Relaxed structures: F-43m TmNiSb(110) on C2/m CuNbO3(110)

3 cells of TmNiSb(110) on 2 of CuNbO3(110), with [001] along [1-10]; the film is strained by +2.8% and +0.0% in the plane and −0.9% along its normal. The learned potential PET-MAD placed the film on the substrate, for up to three pairs of terminations. DFT then relaxed up to 6 Å on each side of the interface, with the rest of the substrate held and the rest of the film rigid, and the same atoms of each slab alone.

The interface (32 Cu, 32 Nb, 30 Ni, 96 O, 30 Sb and 30 Tm atoms), relaxed in r2SCAN+rVV10:
250
Lattice="6.34 0 0 0.3563 13.3643 0 0 0 60.48" pbc="T T F"
O 5.029 2.11 7.254
O 5.207 8.792 7.254
O 1.868 6.198 8.324
O 2.046 12.88 8.324
O 4.343 4.659 8.511
O 4.521 11.342 8.511
O 0.819 3.576 8.623
O 0.997 10.258 8.623
Nb 5.327 2.837 8.769
Nb 5.505 9.519 8.769
Cu 2.504 1.007 8.927
Cu 2.683 7.689 8.927
Nb 2.397 4.598 8.969
Nb 2.576 11.28 8.969
Cu 5.104 6.234 9.234
Cu 5.282 12.916 9.234
O 3.296 2.572 9.481
O 3.474 9.255 9.481
O 5.754 1.14 9.817
O 5.932 7.822 9.817
O 2.518 4.735 10.845
O 2.696 11.417 10.845
O 5.162 3.301 11.089
O 5.341 9.984 11.089
Cu 3.436 6.253 11.396
Cu 3.614 12.935 11.396
O 1.467 2.174 11.528
O 1.645 8.856 11.528
Nb 3.247 2.834 11.572
Cu 5.875 4.878 11.648
Nb 3.425 9.516 11.572
Cu 6.053 11.56 11.648
Nb 6.096 1.383 11.806
Nb 6.274 8.065 11.806
O 4.009 1.133 12.031
O 4.188 7.815 12.031
O 0.35 6.369 12.231
O 0.528 13.051 12.231
O 3.314 3.71 13.204
O 3.493 10.392 13.204
O 5.967 2.222 13.599
O 6.145 8.904 13.599
O 2.766 6.279 14.48
O 2.944 12.962 14.48
Nb 3.24 4.61 14.942
O 5.272 4.775 14.873
Nb 3.418 11.293 14.942
O 5.45 11.457 14.873
Cu 3.376 1.073 15.149
Cu 3.555 7.756 15.149
O 1.5 3.758 15.236
O 1.679 10.441 15.236
Nb 6.135 3.011 15.278
Nb 6.313 9.693 15.278
Cu 5.967 6.359 15.566
Cu 6.145 13.041 15.566
O 4.085 2.654 15.744
O 4.263 9.336 15.744
O 0.253 1.257 16.137
O 0.431 7.939 16.137
O 3.404 4.825 16.965
O 3.582 11.507 16.965
O 5.912 3.428 17.357
O 6.09 10.11 17.357
Cu 4.208 6.406 17.535
Cu 4.386 13.088 17.535
Nb 3.862 3.071 17.823
Nb 4.04 9.754 17.823
O 2.157 2.324 17.866
O 2.335 9.006 17.866
Cu 0.28 5.009 17.952
Cu 0.459 11.691 17.952
O 4.725 1.307 18.228
Nb 0.417 1.472 18.159
O 4.903 7.989 18.228
Nb 0.596 8.154 18.159
O 1.069 6.485 18.622
O 1.247 13.167 18.622
O 4.03 3.86 19.502
O 4.208 10.542 19.502
O 0.342 2.372 19.897
O 0.521 9.054 19.897
O 3.481 6.429 20.777
O 3.659 13.112 20.777
Nb 3.955 4.76 21.24
O 5.987 4.925 21.17
Nb 4.133 11.443 21.24
O 6.165 11.607 21.17
Cu 4.092 1.224 21.447
Cu 4.27 7.906 21.447
O 2.216 3.908 21.533
O 2.394 10.591 21.533
Nb 0.51 3.161 21.576
Nb 0.689 9.843 21.576
Cu 0.342 6.509 21.864
Cu 0.52 13.191 21.864
O 4.8 2.804 22.041
O 4.978 9.486 22.041
O 0.969 1.407 22.434
O 1.147 8.089 22.434
O 4.119 4.975 23.262
O 4.297 11.657 23.262
O 0.287 3.578 23.655
O 0.466 10.26 23.655
Cu 4.924 6.556 23.833
Cu 5.102 13.238 23.833
Nb 4.577 3.221 24.121
Nb 4.755 9.904 24.121
O 2.872 2.474 24.163
O 3.05 9.156 24.163
Cu 0.996 5.159 24.25
Cu 1.174 11.841 24.25
O 5.44 1.457 24.526
Nb 1.133 1.622 24.457
O 5.619 8.139 24.526
Nb 1.311 8.304 24.457
O 1.784 6.635 24.919
O 1.962 13.317 24.919
O 4.745 4.01 25.8
O 4.923 10.692 25.8
O 1.058 2.522 26.195
O 1.236 9.204 26.195
O 4.347 13.341 26.862
O 4.192 6.565 27.172
Nb 4.81 11.693 27.421
O 0.499 11.725 27.487
Nb 4.623 4.865 27.565
O 0.375 5.102 27.55
Cu 4.787 1.392 27.662
O 3.062 10.757 27.744
Cu 4.949 8.064 27.8
Nb 1.158 3.329 27.882
O 2.897 4.031 27.89
Nb 1.409 9.943 27.898
Cu 1.231 13.303 28.074
Cu 1.07 6.689 28.28
O 5.657 9.65 28.339
O 5.472 2.946 28.364
O 1.682 1.487 28.649
O 1.834 8.282 28.909
O 4.783 11.841 29.391
O 4.881 5.103 29.565
Cu 5.327 0.006 29.881
O 1.171 10.467 30.036
O 1.027 3.645 30.06
Cu 5.611 6.713 30.148
Nb 5.432 10.205 30.306
Nb 5.325 3.363 30.526
Nb 1.813 1.549 30.613
O 6.078 1.468 30.632
Cu 2.069 11.966 30.722
O 3.524 2.449 30.895
Cu 1.698 5.285 30.899
O 6.213 8.317 30.873
Nb 1.921 8.563 31.013
O 3.767 9.512 30.992
O 2.799 0.028 31.164
O 2.883 6.966 31.196
O 5.553 11.359 31.779
O 4.799 4.396 32.01
Tm 4.11 1.108 32.798
Tm 4.019 6.098 32.872
Ni 6.373 8.019 32.992
Ni 5.805 3.381 33.24
Tm 4.423 10.133 33.159
Ni 6.196 12.382 33.304
Sb 0.898 1.282 33.364
Sb 1.001 5.616 33.375
Sb 1.392 10.171 33.402
Ni 2.7 1.221 35.314
Sb 4.274 3.432 35.336
Sb 4.587 12.388 35.345
Ni 2.826 5.688 35.383
Tm 1.303 7.898 35.414
Sb 4.458 7.91 35.389
Tm 1.143 3.467 35.453
Ni 2.965 10.111 35.477
Tm 1.437 12.389 35.455
Sb 1.1 1.225 37.601
Tm 4.267 1.237 37.55
Ni 5.893 3.43 37.601
Sb 1.227 5.681 37.603
Tm 4.401 5.66 37.556
Ni 6.026 7.886 37.58
Sb 1.355 10.127 37.602
Tm 4.544 10.155 37.589
Ni 6.151 12.364 37.594
Ni 2.682 1.211 39.763
Sb 4.331 3.448 39.762
Tm 1.172 3.458 39.763
Ni 2.8 5.666 39.763
Tm 1.29 7.912 39.763
Sb 4.45 7.903 39.762
Ni 2.919 10.121 39.763
Tm 1.409 12.367 39.763
Sb 4.569 12.358 39.762
Sb 1.102 1.221 41.947
Tm 4.282 1.23 41.948
Ni 5.911 3.439 41.948
Sb 1.221 5.676 41.947
Tm 4.401 5.685 41.948
Ni 6.03 7.893 41.948
Sb 1.339 10.131 41.947
Tm 4.52 10.14 41.948
Ni 6.149 12.348 41.948
Ni 2.682 1.211 44.133
Sb 4.331 3.448 44.131
Tm 1.172 3.458 44.133
Ni 2.8 5.666 44.133
Tm 1.29 7.912 44.133
Sb 4.45 7.903 44.131
Ni 2.919 10.121 44.133
Tm 1.409 12.367 44.133
Sb 4.569 12.358 44.131
Sb 1.102 1.221 46.316
Tm 4.282 1.23 46.318
Ni 5.911 3.439 46.318
Sb 1.221 5.676 46.316
Tm 4.401 5.685 46.318
Ni 6.03 7.893 46.318
Sb 1.339 10.131 46.316
Tm 4.52 10.14 46.318
Ni 6.149 12.348 46.318
Ni 2.682 1.211 48.503
Sb 4.331 3.448 48.501
Tm 1.172 3.458 48.503
Ni 2.8 5.666 48.503
Tm 1.29 7.912 48.503
Sb 4.45 7.903 48.501
Ni 2.919 10.121 48.503
Tm 1.409 12.367 48.503
Sb 4.569 12.358 48.501
Tm 4.281 1.234 50.73
Ni 5.939 3.443 50.734
Tm 4.4 5.689 50.73
Ni 6.058 7.898 50.734
Tm 4.519 10.144 50.73
Ni 6.177 12.352 50.734
Sb 1.093 1.22 50.751
Sb 1.212 5.675 50.751
Sb 1.33 10.13 50.751
Ni 2.746 1.223 52.782
Ni 2.865 5.677 52.782
Ni 2.983 10.132 52.782
Sb 4.268 3.437 53.034
Tm 1.118 3.462 52.979
Tm 1.236 7.917 52.979
Sb 4.386 7.892 53.034
Sb 4.505 12.347 53.034
Tm 1.355 12.371 52.979

The strained slab of F-43m TmNiSb(110) alone (30 Ni, 30 Sb and 30 Tm atoms), relaxed in r2SCAN+rVV10:
90
Lattice="6.34 0 0 0.3563 13.3643 0 0 0 33.6" pbc="T T F"
Sb 1.036 1.164 6.909
Sb 1.155 5.619 6.91
Sb 1.273 10.074 6.91
Tm 4.24 1.184 7.034
Tm 4.359 5.639 7.034
Tm 4.477 10.093 7.034
Ni 5.897 3.395 7.197
Ni 6.016 7.85 7.197
Ni 6.135 12.305 7.197
Ni 2.708 1.18 9.183
Tm 1.136 3.419 9.16
Sb 4.272 3.406 9.171
Ni 2.827 5.635 9.183
Tm 1.255 7.874 9.16
Sb 4.391 7.861 9.171
Ni 2.946 10.09 9.183
Tm 1.373 12.329 9.16
Sb 4.51 12.316 9.171
Sb 1.068 1.181 11.358
Tm 4.253 1.188 11.357
Ni 5.868 3.398 11.368
Sb 1.187 5.636 11.358
Tm 4.372 5.643 11.357
Ni 5.987 7.853 11.368
Sb 1.305 10.09 11.358
Tm 4.49 10.097 11.357
Ni 6.106 12.308 11.368
Ni 2.644 1.171 13.541
Tm 1.134 3.417 13.541
Sb 4.294 3.408 13.539
Ni 2.763 5.625 13.541
Tm 1.253 7.872 13.541
Sb 4.413 7.863 13.539
Ni 2.882 10.08 13.541
Tm 1.372 12.327 13.541
Sb 4.532 12.318 13.539
Sb 1.065 1.181 15.725
Tm 4.245 1.19 15.726
Ni 5.874 3.398 15.726
Sb 1.183 5.635 15.725
Tm 4.364 5.645 15.726
Ni 5.993 7.853 15.726
Sb 1.302 10.09 15.725
Tm 4.482 10.099 15.726
Ni 6.111 12.308 15.726
Ni 2.644 1.171 17.911
Tm 1.134 3.417 17.911
Sb 4.294 3.408 17.909
Ni 2.763 5.625 17.911
Tm 1.253 7.872 17.911
Sb 4.413 7.863 17.909
Ni 2.882 10.08 17.911
Tm 1.372 12.327 17.911
Sb 4.532 12.318 17.909
Sb 1.065 1.181 20.094
Tm 4.245 1.19 20.096
Ni 5.874 3.398 20.096
Sb 1.183 5.635 20.094
Tm 4.364 5.645 20.096
Ni 5.993 7.853 20.096
Sb 1.302 10.09 20.094
Tm 4.482 10.099 20.096
Ni 6.111 12.308 20.096
Ni 2.644 1.171 22.28
Tm 1.134 3.417 22.281
Sb 4.294 3.408 22.279
Ni 2.763 5.625 22.28
Tm 1.253 7.872 22.281
Sb 4.413 7.863 22.279
Ni 2.882 10.08 22.28
Tm 1.372 12.327 22.281
Sb 4.532 12.318 22.279
Sb 1.055 1.18 24.529
Tm 4.244 1.194 24.508
Ni 5.902 3.402 24.512
Sb 1.174 5.634 24.529
Tm 4.363 5.648 24.508
Ni 6.021 7.857 24.512
Sb 1.293 10.089 24.529
Tm 4.482 10.103 24.508
Ni 6.14 12.312 24.512
Ni 2.709 1.182 26.56
Ni 2.828 5.637 26.56
Ni 2.946 10.092 26.56
Tm 1.08 3.421 26.756
Sb 4.231 3.397 26.812
Tm 1.199 7.876 26.756
Sb 4.349 7.851 26.812
Tm 1.318 12.331 26.756
Sb 4.468 12.306 26.812

The interface (32 Cu, 32 Nb, 30 Ni, 96 O, 30 Sb and 30 Tm atoms), relaxed in r2SCAN+rVV10:
250
Lattice="6.34 0 0 0.3563 13.3643 0 0 0 60.48" pbc="T T F"
O 2.152 4.808 6.971
O 2.331 11.49 6.971
O 4.489 3.447 7.406
Cu 2.86 6.419 7.4
O 4.667 10.129 7.406
Cu 3.039 13.101 7.4
Cu 5.193 5.119 7.509
Cu 5.371 11.801 7.509
O 0.738 2.466 7.624
O 0.916 9.148 7.624
O 5.731 0.064 7.754
O 3.358 1.391 7.815
O 5.909 6.746 7.754
O 3.536 8.073 7.815
Nb 2.476 3.261 7.862
Nb 2.654 9.944 7.862
Nb 5.354 1.785 8.148
Nb 5.532 8.467 8.148
O 2.53 3.653 9.663
O 2.708 10.335 9.663
O 5.346 2.052 10.021
O 5.524 8.734 10.021
O 1.981 6.176 10.979
O 2.159 12.858 10.979
O 4.552 4.629 11.322
O 4.73 11.312 11.322
Nb 2.528 4.519 11.414
Nb 2.707 11.201 11.414
Cu 2.633 0.952 11.626
Cu 2.811 7.634 11.626
O 0.779 3.616 11.701
O 0.958 10.298 11.701
Nb 5.434 2.862 11.751
Nb 5.612 9.545 11.751
Cu 5.243 6.211 12.028
Cu 5.421 12.893 12.028
O 3.383 2.518 12.188
O 3.561 9.2 12.188
O 5.878 1.107 12.595
O 6.056 7.789 12.595
O 2.688 4.675 13.423
O 2.867 11.357 13.423
O 5.197 3.278 13.816
O 5.375 9.96 13.816
Cu 3.493 6.256 13.994
Cu 3.671 12.938 13.994
O 1.441 2.174 14.325
Nb 3.146 2.921 14.282
O 1.619 8.856 14.325
Nb 3.325 9.604 14.282
Cu 5.905 4.859 14.411
Cu 6.083 11.541 14.411
Nb 6.042 1.322 14.618
Nb 6.22 8.004 14.618
O 4.01 1.157 14.687
O 4.188 7.839 14.687
O 0.354 6.335 15.08
O 0.532 13.017 15.08
O 3.314 3.71 15.961
O 3.493 10.392 15.961
O 5.967 2.222 16.356
O 6.145 8.904 16.356
O 2.766 6.279 17.236
O 2.944 12.962 17.236
O 5.272 4.775 17.629
O 5.45 11.457 17.629
Nb 3.24 4.61 17.699
Nb 3.418 11.293 17.699
Cu 3.376 1.073 17.905
Cu 3.555 7.756 17.905
Nb 6.135 3.011 18.034
O 1.5 3.758 17.992
Nb 6.313 9.693 18.034
O 1.679 10.441 17.992
Cu 5.967 6.359 18.323
Cu 6.145 13.041 18.323
O 4.085 2.654 18.5
O 4.263 9.336 18.5
O 0.253 1.257 18.893
O 0.431 7.939 18.893
O 3.404 4.825 19.721
O 3.582 11.507 19.721
O 5.912 3.428 20.114
O 6.09 10.11 20.114
Cu 4.208 6.406 20.292
Cu 4.386 13.088 20.292
O 2.157 2.324 20.622
Nb 3.862 3.071 20.58
O 2.335 9.006 20.622
Nb 4.04 9.754 20.58
Cu 0.28 5.009 20.709
Cu 0.459 11.691 20.709
Nb 0.417 1.472 20.915
Nb 0.596 8.154 20.915
O 4.725 1.307 20.985
O 4.903 7.989 20.985
O 1.069 6.485 21.378
O 1.247 13.167 21.378
O 4.03 3.86 22.259
O 4.208 10.542 22.259
O 0.342 2.372 22.653
O 0.521 9.054 22.653
O 3.481 6.429 23.534
O 3.659 13.112 23.534
O 5.987 4.925 23.927
O 6.165 11.607 23.927
Nb 3.955 4.76 23.996
Nb 4.133 11.443 23.996
Cu 4.092 1.224 24.203
Cu 4.27 7.906 24.203
Nb 0.51 3.161 24.332
O 2.216 3.908 24.29
Nb 0.689 9.843 24.332
O 2.394 10.591 24.29
Cu 0.342 6.509 24.62
Cu 0.52 13.191 24.62
O 4.8 2.804 24.798
O 4.978 9.486 24.798
O 0.969 1.407 25.191
O 1.147 8.089 25.191
O 4.119 4.975 26.019
O 4.297 11.657 26.019
O 0.262 3.555 26.465
O 0.437 10.255 26.463
Cu 4.926 6.568 26.574
Cu 5.14 13.227 26.605
O 2.901 2.374 26.784
Nb 4.551 3.205 26.837
O 3.039 9.172 26.933
Nb 4.737 9.934 26.925
Cu 1.008 5.13 26.993
Cu 1.189 11.815 27.005
Nb 1.152 1.531 27.179
Nb 1.323 8.241 27.199
O 5.468 1.452 27.345
O 5.591 8.156 27.295
O 1.892 6.578 27.574
O 2.044 13.249 27.659
O 4.351 4.006 28.588
O 4.597 10.823 28.667
O 1.402 2.391 28.941
O 1.282 8.976 29.003
O 0.293 4.563 30.227
Nb 4.869 4.133 30.386
Nb 4.744 10.818 30.573
Nb 1.274 2.715 30.728
O 5.41 8.987 30.651
O 0.345 11.174 30.715
O 5.552 2.341 30.814
Nb 1.192 9.267 30.83
Cu 4.814 7.334 31.139
O 2.913 10.173 31.179
Cu 4.873 0.693 31.346
O 2.918 3.499 31.294
O 4.174 5.65 31.33
O 1.783 1.042 31.442
Cu 1.077 12.775 31.377
O 2.121 7.818 31.681
O 4.299 12.378 31.664
Cu 0.683 6.861 32.51
Tm 3.147 4.748 33.124
Tm 2.852 0.256 33.237
Tm 3.199 9.081 33.238
Sb 6.384 4.579 33.519
Ni 4.861 11.41 33.512
Ni 4.736 2.437 33.574
Ni 4.932 6.927 33.632
Sb 6.324 9.284 33.593
Sb 6.044 0.172 33.726
Sb 3.081 2.477 35.547
Ni 1.628 4.686 35.648
Sb 3.218 6.889 35.564
Ni 1.708 9.136 35.609
Sb 3.28 11.367 35.557
Ni 1.463 0.236 35.679
Tm 6.286 2.478 35.697
Tm 6.427 6.923 35.656
Tm 6.481 11.372 35.738
Tm 3.05 0.242 37.792
Ni 4.668 2.451 37.83
Tm 3.179 4.692 37.797
Sb 6.343 4.696 37.83
Ni 4.793 6.909 37.816
Sb 6.443 9.126 37.839
Tm 3.278 9.151 37.782
Ni 4.884 11.351 37.845
Sb 6.21 0.241 37.852
Ni 1.443 0.222 39.995
Sb 3.092 2.459 39.994
Tm 6.273 2.469 39.995
Ni 1.562 4.677 39.995
Sb 3.211 6.914 39.994
Tm 6.391 6.923 39.995
Ni 1.68 9.132 39.995
Sb 3.33 11.369 39.994
Tm 6.51 11.378 39.995
Tm 3.043 0.241 42.18
Sb 6.203 0.232 42.179
Ni 4.672 2.449 42.18
Tm 3.162 4.696 42.18
Sb 6.322 4.687 42.179
Ni 4.791 6.904 42.18
Sb 6.441 9.142 42.179
Tm 3.281 9.151 42.18
Ni 4.91 11.359 42.18
Ni 1.443 0.222 44.365
Sb 3.092 2.459 44.364
Tm 6.273 2.469 44.365
Ni 1.562 4.677 44.365
Sb 3.211 6.914 44.364
Tm 6.391 6.923 44.365
Ni 1.68 9.132 44.365
Sb 3.33 11.369 44.364
Tm 6.51 11.378 44.365
Tm 3.043 0.241 46.55
Sb 6.203 0.232 46.548
Ni 4.672 2.449 46.55
Tm 3.162 4.696 46.55
Sb 6.322 4.687 46.548
Ni 4.791 6.904 46.55
Sb 6.441 9.142 46.548
Tm 3.281 9.151 46.55
Ni 4.91 11.359 46.55
Ni 1.443 0.222 48.735
Sb 3.092 2.459 48.734
Tm 6.273 2.469 48.735
Ni 1.562 4.677 48.735
Sb 3.211 6.914 48.734
Tm 6.391 6.923 48.735
Ni 1.68 9.132 48.735
Sb 3.33 11.369 48.734
Tm 6.51 11.378 48.735
Tm 3.042 0.245 50.963
Sb 6.194 0.231 50.983
Ni 4.701 2.454 50.966
Tm 3.161 4.7 50.963
Sb 6.313 4.686 50.983
Ni 4.819 6.909 50.966
Sb 6.431 9.141 50.983
Tm 3.28 9.155 50.963
Ni 4.938 11.363 50.966
Ni 1.507 0.234 53.014
Ni 1.626 4.688 53.014
Ni 1.745 9.143 53.014
Tm 6.219 2.473 53.211
Tm 6.338 6.928 53.211
Tm 6.456 11.382 53.211
Sb 3.029 2.448 53.266
Sb 3.148 6.903 53.266
Sb 3.266 11.358 53.266
